Relaxed structures from a DFT study of N on O's site in amorphous In-Ga-Zn oxide (In:Ga:Zn = 10:1:1)

They can include metastable forms and reference structures, such as a clean host or a free molecule. Learned potentials proposed many of the starting structures, and made any amorphous part.

A periodic cell (Ga6In60NO104Zn6, charge -1), relaxed in HSE06:
177
Lattice="13.4252 0 0 0 13.4252 0 0 0 13.4252" pbc="T T T"
O 6.29 10.233 0.005
O 5.798 0.288 0.243
In 10.418 3.299 0.243
O 11.433 12.438 0.176
O 12.366 4.018 0.283
In 0.374 2.495 0.417
O 0.997 6.358 0.551
O 1.945 0.419 0.655
O 9.906 1.39 0.849
In 9.029 6.063 0.813
O 2.95 9.291 0.809
In 2.913 7.194 1.025
O 11.091 6.878 1.087
In 3.948 13.149 1.14
In 6.165 2.252 1.32
In 3.052 3.591 1.444
O 3.978 5.373 1.401
O 0.946 11.151 1.435
In 7.22 12.678 1.486
In 12.9 5.513 1.598
O 4.155 1.927 1.68
In 12.372 10.623 1.704
O 9.424 4.215 1.786
In 5.942 5.961 1.825
O 10.451 9.716 1.764
In 11.193 0.255 1.957
O 13.035 1.361 2.013
O 1.095 3.775 2.046
In 5.587 9.779 2.008
O 4.98 7.763 2.201
O 5.458 11.892 2.287
In 0.984 13.147 2.516
O 7.185 1.066 2.618
O 6.271 3.926 2.632
O 8.935 12.383 2.623
N 7.894 6.331 2.68
In 2.248 10.01 2.728
O 2.857 12.209 2.821
In 11.176 7.905 2.932
O 2.22 7.705 2.979
O 7.417 9.539 3.019
O 12.409 12.312 2.972
O 12.837 9.082 3.062
O 12.598 6.371 3.438
In 9.276 10.487 3.402
In 8.222 4.373 3.474
In 0.34 2.73 3.701
Ga 7.917 7.871 3.677
O 4.234 9.848 3.72
O 11.936 3.651 3.833
O 10.626 0.863 3.946
O 1.704 1.219 3.896
In 8.581 0.656 3.997
O 9.642 8.446 4.177
Zn 5.277 3.99 4.31
In 3.888 7.814 4.276
In 0.602 7.888 4.382
In 4.159 11.946 4.427
O 1.578 9.701 4.676
O 4.567 5.852 4.789
O 8.82 2.836 4.889
O 3.656 3.283 4.929
O 4.587 0.572 5.011
Zn 10.856 2.572 4.982
O 0.933 4.248 5.04
O 10.222 11.413 4.996
In 11.694 12.811 5.041
Ga 3.045 1.557 5.137
In 12.504 5.154 5.229
O 6.893 4.604 5.344
O 7.166 7.72 5.356
O 0.182 12.464 5.47
In 2.704 5.045 5.609
O 2.281 7.124 5.687
O 8.007 13.364 5.807
O 5.598 11.537 5.854
O 13.042 6.988 5.999
O 2.833 11.919 6.119
O 12.198 1.385 6.175
In 6.126 9.605 6.234
O 8.103 10.037 6.212
O 4.66 8.139 6.339
In 1.049 10.756 6.347
In 6.072 0.246 6.441
Ga 7.831 3.421 6.419
In 5.981 6.295 6.381
O 11.161 4.133 6.511
O 10.438 6.998 6.573
O 2.062 1.57 6.721
In 9.048 11.746 6.707
In 8.873 8.257 6.764
O 12.744 9.611 6.932
In 0.469 0.308 7.085
O 6.732 2.179 7.233
Ga 11.98 7.983 7.16
In 2.793 7.898 7.538
O 10.832 12.356 7.642
O 8.602 4.524 7.665
O 2.743 5.055 7.704
In 3.923 11.317 7.735
In 12.022 2.726 7.798
O 0.173 4.088 7.907
In 10.459 5.495 8.001
O 7.173 7.466 7.963
O 2.322 9.851 7.992
In 1.939 3.03 8.199
O 5.726 4.947 8.164
O 10.244 9.236 8.196
Zn 11.908 10.835 8.191
O 0.363 11.961 8.158
O 5.22 12.985 8.194
O 5.657 10.132 8.32
O 8.231 12.136 8.615
O 12.248 6.975 8.736
O 0.159 1.579 8.884
O 3.744 2.389 8.936
O 10.656 1.706 9.027
In 5.881 2.867 9.038
In 0.548 5.664 9.075
In 7.579 5.691 9.128
O 4.153 7.372 9.149
Zn 6.477 11.774 9.209
O 1.503 7.486 9.325
In 9.799 13.231 9.271
In 3.997 5.291 9.398
O 11.037 4.26 9.634
In 5.993 8.463 9.569
O 3.119 11.996 9.586
In 3.993 0.422 9.725
O 9.455 6.559 9.675
In 1.292 11.044 9.756
O 12.624 10.227 10.018
In 9.711 8.718 10.095
O 7.619 3.779 10.193
O 5.811 1.238 10.301
O 2.098 4.525 10.259
In 9.498 2.905 10.387
In 13.141 8.222 10.441
In 12.351 1.341 10.55
O 6.438 6.503 10.7
O 7.7 9.062 10.711
In 3.061 8.13 10.838
O 11.262 12.95 10.797
O 8.728 0.873 10.876
O 4.806 4.008 10.851
In 11.039 5.777 11.11
O 13.216 6.035 11.088
O 4.702 9.349 11.097
O 1.488 9.407 11.247
O 6.297 11.82 11.163
Zn 3.146 2.975 11.281
O 11.231 7.859 11.348
O 2.935 1.061 11.371
O 9.97 10.273 11.715
O 0.822 12.016 11.731
O 10.882 2.231 11.825
In 12.026 11.284 11.841
In 6.861 0.596 11.893
In 6.527 4.427 11.927
O 0.192 1.372 12.127
Zn 7.365 7.428 12.087
In 7.94 10.665 12.135
In 1.473 5.397 12.201
Ga 5.007 10.828 12.156
Ga 1.621 0.193 12.271
O 3.093 6.717 12.281
O 9.709 4.888 12.419
In 10.026 0.235 12.533
O 6.975 2.65 12.896
O 2.125 3.517 12.938
O 3.588 11.728 12.893
In 1.775 10.534 13.036
O 8.25 12.571 13.018
O 8.786 7.906 13.206
O 12.549 9.752 13.161
In 10.692 8.712 13.256
O 6.912 5.82 13.377
